Relaxed surfaces of ZnBa23Sb8B8O24 (P3m1)

Miller indices refer to the conventional cell with roughly a = 11.0 Å, c = 14.6 Å. A slab's termination, or an adsorbate's site, needn't be the most stable one. Unless it was free, the lattice is the bulk crystal's, which may come from another functional.

A (10-13) slab (24 B, 69 Ba, 72 O, 24 Sb and 3 Zn atoms), relaxed in r2SCAN with the first 71 atoms held:
192
Lattice="11.1326 0 0 5.5663 32.4861 0 0 0 28.9693" pbc="T T F"
O 5.566 24.844 12.203
Ba 8.313 24.67 12.29
Ba 13.953 24.67 12.29
O 2.754 8.247 12.421
Ba 5.566 8.163 12.363
O 8.379 8.247 12.421
Ba 11.133 8.47 12.421
O 11.133 24.928 12.371
Ba 8.397 28.484 12.677
Ba 13.869 28.484 12.677
B 2.742 7.087 13.193
B 8.391 7.087 13.193
O 1.549 6.389 13.371
O 9.584 6.389 13.371
Ba 2.886 10.833 13.382
Ba 8.246 10.833 13.382
Ba 8.326 17.993 13.368
Ba 13.939 17.993 13.368
Sb 11.133 30.634 13.411
Sb 2.84 14.404 13.509
Sb 8.293 14.404 13.509
O 3.98 22.424 13.472
O 7.153 22.424 13.472
O 9.556 22.496 13.615
O 12.709 22.496 13.615
Sb 5.566 30.339 13.599
O 3.901 6.629 13.767
O 7.231 6.629 13.767
B 8.352 21.827 13.834
B 13.914 21.827 13.834
Ba 2.829 0.34 14.227
Ba 8.303 0.34 14.227
Ba 2.997 4.201 14.389
Ba 8.135 4.201 14.389
O 8.354 20.57 14.42
O 13.911 20.57 14.42
O 11.133 3.893 14.532
Ba 5.566 20.349 14.474
Ba 11.133 20.321 14.514
Ba 5.566 24.12 14.909
Ba 11.133 24.166 14.88
Zn 5.566 27.845 15.017
O 5.566 4.061 15.08
B 11.133 2.656 15.169
B 5.566 2.731 15.421
O 1.204 2.035 15.482
O 9.928 2.035 15.482
O 4.362 2.052 15.589
O 6.771 2.052 15.589
Sb 11.133 10.094 15.597
Ba 11.133 13.666 15.581
O 9.928 18.118 15.643
O 12.337 18.118 15.643
Sb 8.048 26.512 15.556
Sb 14.217 26.512 15.556
Ba 11.133 6.382 15.659
Sb 5.566 10.199 15.659
Ba 5.566 13.733 15.654
O 4.365 18.124 15.671
O 6.768 18.124 15.671
Ba 5.566 6.594 15.811
B 5.566 17.532 16.03
B 11.133 17.5 15.961
Ba 11.133 28.605 16.385
O 11.133 16.261 16.593
Ba 8.386 16.086 16.68
Ba 13.879 16.086 16.68
O 5.566 16.344 16.761
Ba 5.566 32.065 16.753
O 8.379 32.149 16.811
O 13.886 32.149 16.811
Ba 2.931 0.492 7.946
O 1.135 1.999 8.098
Ba 5.559 16.78 8.066
Ba 11.129 16.782 8.09
O 8.35 17.087 8.26
O 13.905 17.078 8.256
Ba 2.121 4.247 8.408
Ba 8.315 4.777 8.515
B 2.776 15.854 8.924
B 8.346 15.865 8.93
Sb 11.011 6.776 9.129
Ba 8.352 26.417 9.128
Ba 13.924 26.436 9.124
O 3.964 15.205 9.215
O 7.158 15.214 9.22
Sb 8.377 23.036 9.175
Sb 13.887 23.018 9.186
Sb 5.402 6.299 9.256
O 9.532 15.233 9.268
O 12.721 15.223 9.259
Ba 8.357 19.612 9.254
Ba 13.903 19.607 9.255
O 7.197 31.179 9.255
O 12.705 30.993 9.438
O 15.122 31.036 9.386
O 9.585 31.109 9.395
B 13.926 30.384 9.53
B 8.363 30.481 9.548
Ba 10.864 0.673 9.756
O 13.949 28.994 9.842
Ba 2.743 8.708 9.884
Ba 8.327 8.82 9.907
O 8.315 29.14 9.939
Ba 11.143 29.075 10.047
Ba 2.764 12.858 10.082
Ba 8.352 12.893 10.102
Ba 5.567 29.206 10.198
O 5.546 12.596 10.471
O 11.122 12.645 10.487
Ba 5.813 0.232 10.672
Zn 5.489 3.98 10.659
B 5.542 11.272 10.854
B 11.121 11.321 10.869
O 4.333 10.596 11.019
Sb 8.087 2.778 11.144
O 6.755 10.612 11.066
O 9.9 10.663 11.059
O 12.332 10.652 11.058
Sb 5.566 18.692 11.111
Sb 11.129 18.717 11.146
Ba 5.565 22.384 11.111
O 6.772 26.651 11.127
O 15.512 26.665 11.135
Sb 3.229 2.567 11.165
Ba 11.133 22.423 11.167
O 9.931 26.652 11.168
O 12.324 26.66 11.173
Ba 5.553 15.042 11.371
Ba 11.137 15.069 11.418
B 5.571 26.047 11.5
B 11.13 26.072 11.575
Ba 11.137 4.652 12.055
Ba 11.138 32.434 16.749
Ba 8.341 19.953 17.058
Ba 13.924 19.951 17.06
Ba 8.284 9.45 17.614
B 8.415 31.046 17.65
B 13.852 31.048 17.652
Ba 2.681 2.158 17.849
Sb 2.665 5.759 17.767
Sb 5.566 21.943 17.79
O 9.602 30.34 17.804
O 12.664 30.343 17.811
Ba 8.431 2.217 17.902
O 12.736 13.845 17.912
O 9.6 13.869 17.917
Ba 2.814 9.247 18.007
O 4.024 13.885 18.023
O 7.182 13.889 18.02
Sb 11.133 21.748 17.982
Sb 8.437 5.899 18.1
B 2.82 13.197 18.204
B 8.391 13.208 18.182
O 7.288 30.629 18.328
O 14.981 30.627 18.325
O 8.417 11.899 18.608
O 2.804 11.907 18.672
Ba 11.208 11.827 18.767
Ba 8.259 24.272 18.844
Ba 14.004 24.273 18.842
Ba 8.112 28.02 18.758
Ba 14.151 28.022 18.756
Ba 5.61 11.625 19.043
O 9.921 26.079 19.022
O 12.34 26.08 19.011
B 11.131 26.717 19.084
O 11.13 28.129 19.122
Ba 5.578 15.694 19.199
Ba 11.141 15.755 19.243
Zn 11.124 19.356 19.276
O 4.649 9.323 19.673
O 6.773 26.047 19.724
O 15.487 26.048 19.726
Sb 5.554 1.539 19.815
Ba 5.283 5.051 19.825
B 5.564 26.699 19.789
O 5.565 28.115 19.812
Sb 11.126 1.612 19.92
Ba 11.311 4.929 19.937
O 7.011 9.319 19.949
O 11.779 9.444 19.882
Sb 8.567 17.923 19.863
Sb 13.722 17.917 19.86
Ba 11.131 30.549 19.878
B 5.755 8.667 20.118
Ba 5.565 30.7 20.176
Ba 5.57 19.832 20.388
B 11.415 8.424 20.524
O 5.756 7.428 20.734
Ba 8.17 7.506 21.166
O 10.955 7.456 21.188

A (11-22) slab (24 B, 69 Ba, 72 O, 24 Sb and 3 Zn atoms), relaxed in r2SCAN with the first 70 atoms held:
192
Lattice="18.5128 0 0 0 19.2822 0 0 0 28.9819" pbc="T T F"
Ba 11.489 8.061 12.187
Ba 16.407 3.333 12.347
O 13.85 2.285 12.362
Ba 7.161 6.482 12.355
O 4.568 7.338 12.389
Ba 7.157 16.069 12.353
Ba 16.592 12.855 12.487
O 4.701 16.979 12.478
O 14.149 11.893 12.732
Ba 13.165 14.338 13.123
Sb 17.713 0 13.331
O 13.126 0.199 13.324
Ba 3.846 4.799 13.298
O 3.845 9.419 13.349
Sb 8.465 9.641 13.337
O 3.851 19.06 13.341
Sb 8.491 0.348 13.357
B 13.261 1.583 13.411
Zn 8.593 3.214 13.433
B 3.887 8.033 13.377
Sb 17.796 9.576 13.393
O 13.09 9.84 13.372
Ba 3.802 14.44 13.357
B 3.89 17.674 13.374
Ba 12.908 4.697 13.465
B 13.211 11.224 13.477
O 12.366 11.926 14.334
Ba 0.489 16.095 14.3
O 3.128 16.979 14.301
Ba 0.565 6.427 14.358
O 3.25 7.338 14.405
Ba 9.843 12.802 14.374
O 12.805 2.252 14.519
Ba 14.795 7.975 14.489
Ba 5.516 11.221 14.541
O 12.077 16.764 14.548
Ba 5.459 1.58 14.617
O 2.897 2.526 14.609
O 12.159 7.157 14.609
O 2.877 12.159 14.59
Ba 14.671 17.616 14.654
Sb 6.999 4.646 15.339
Ba 2.132 0 15.537
Ba 11.363 0.247 15.518
O 11.353 14.678 15.51
B 11.356 16.069 15.512
B 2.215 3.216 15.599
Sb 16.156 4.853 15.571
Ba 11.516 9.641 15.633
Ba 2.151 9.684 15.551
B 2.154 12.855 15.554
O 2.152 14.246 15.552
O 2.302 4.607 15.665
B 11.562 6.475 15.668
Sb 16.088 14.494 15.662
O 11.803 5.136 15.849
Sb 6.636 14.288 15.821
Ba 17.342 1.594 16.505
O 1.452 2.526 16.529
O 10.71 7.157 16.534
Ba 17.314 11.235 16.542
O 1.428 12.159 16.515
O 10.628 16.764 16.472
Ba 8.197 8.061 16.561
Ba 8.141 17.702 16.634
Ba 3.81 6.427 16.8
O 10.503 11.926 16.81
Ba 13.06 12.974 16.795
Ba 3.814 16.123 16.803
O 1.22 16.979 16.837
O 16.903 2.82 7.897
O 7.783 6.782 7.941
O 7.658 16.47 7.908
Ba 10.047 17.11 7.937
Ba 0.761 2.209 8.093
O 16.81 12.601 8.068
Ba 0.718 12.114 8.209
Ba 10.048 7.513 8.309
Sb 11.904 10.298 8.906
Ba 6.99 14.259 8.917
Sb 12.011 0.179 9.005
B 16.5 2.021 8.954
Ba 6.955 4.58 8.958
Ba 16.332 5.043 8.991
B 7.265 7.563 8.965
Sb 2.674 9.511 8.991
Ba 15.306 14.398 8.973
B 7.302 17.248 8.995
B 16.531 11.742 9.121
Sb 2.75 19.076 9.051
O 17.123 0.825 9.221
O 7.923 8.727 9.309
O 17.242 10.577 9.279
O 7.933 18.434 9.256
O 6.23 7.068 9.732
O 15.554 2.561 9.831
Zn 11.497 12.593 9.77
O 6.392 16.7 9.906
Ba 3.682 6.49 9.958
Ba 3.784 16.11 10.04
Ba 8.978 1.323 10.139
Ba 13.047 3.177 10.059
O 15.618 12.145 10.078
Ba 18.146 17.809 10.083
Ba 18.104 8.392 10.186
O 15.632 7.272 10.314
Ba 8.716 10.916 10.291
O 6.442 12.102 10.327
O 15.719 16.787 10.294
O 6.483 2.452 10.367
Sb 10.176 14.556 10.694
Sb 0.822 4.721 10.821
Ba 5.567 0.03 10.931
Ba 14.906 0.017 10.925
Ba 5.429 9.626 10.923
O 14.724 5.16 11.034
Ba 14.713 9.898 10.988
Sb 0.963 14.408 10.969
O 5.498 4.524 11.083
Sb 9.915 4.758 11.071
B 14.78 6.558 11.14
B 5.61 3.135 11.205
B 5.634 12.795 11.217
O 5.655 14.193 11.178
B 15.014 16.179 11.314
O 15.071 14.802 11.445
Ba 2.207 1.543 12.085
O 4.834 2.461 12.128
O 13.962 7.193 12.057
Ba 2.214 11.225 12.093
O 4.82 12.128 12.099
O 14.159 16.892 12.142
Ba 11.628 17.767 12.116
O 1.211 7.299 16.794
Ba 13.21 3.22 16.964
O 10.766 2.284 17.064
O 9.64 0.3 17.742
B 9.736 1.694 17.747
Ba 9.96 4.748 17.725
B 0.381 7.957 17.69
Sb 5.116 9.796 17.714
Zn 5.241 12.826 17.721
O 0.445 9.352 17.773
O 9.679 9.869 17.76
B 9.814 11.253 17.801
B 0.458 17.638 17.783
O 0.513 19.035 17.834
Ba 0.436 4.829 18.02
Ba 0.506 14.449 17.974
Sb 14.567 0.092 18.144
Sb 14.383 9.741 18.051
Sb 5.207 19.194 18.076
Ba 9.486 14.399 18.273
O 8.809 2.428 18.478
O 18.027 7.277 18.519
Ba 6.466 3.623 18.719
Ba 15.527 6.176 18.714
O 18.189 16.935 18.681
O 8.968 6.99 18.799
O 9.243 11.943 18.844
Ba 15.672 15.829 18.83
Ba 11.573 17.667 18.788
Ba 2.278 1.688 18.921
Ba 2.171 11.116 18.914
O 18.252 2.334 19.076
Ba 11.242 8.096 19.15
O 18.237 11.909 19.078
O 9.082 17.216 19.192
O 16.664 4.057 19.639
Sb 3.752 13.909 19.552
O 7.07 5.902 19.742
B 7.94 6.985 19.697
O 16.784 13.713 19.717
Sb 3.369 4.738 19.84
Sb 12.599 14.706 19.835
B 17.298 2.878 19.944
Ba 17.364 9.444 19.886
Ba 7.595 10.566 19.899
O 7.683 15.418 19.939
Ba 8.244 0.327 19.967
Sb 12.551 5.103 20.023
B 17.306 12.475 19.961
Ba 17.506 19.171 19.96
B 8.225 16.653 20.137
O 7.668 8.103 20.48
Ba 14.444 12.218 20.808
Ba 14.515 2.645 20.913
Ba 5.288 7.199 20.857
Ba 5.552 16.382 20.853
O 16.919 2.117 21.033
O 16.848 11.674 20.991
O 7.757 17.463 21.163
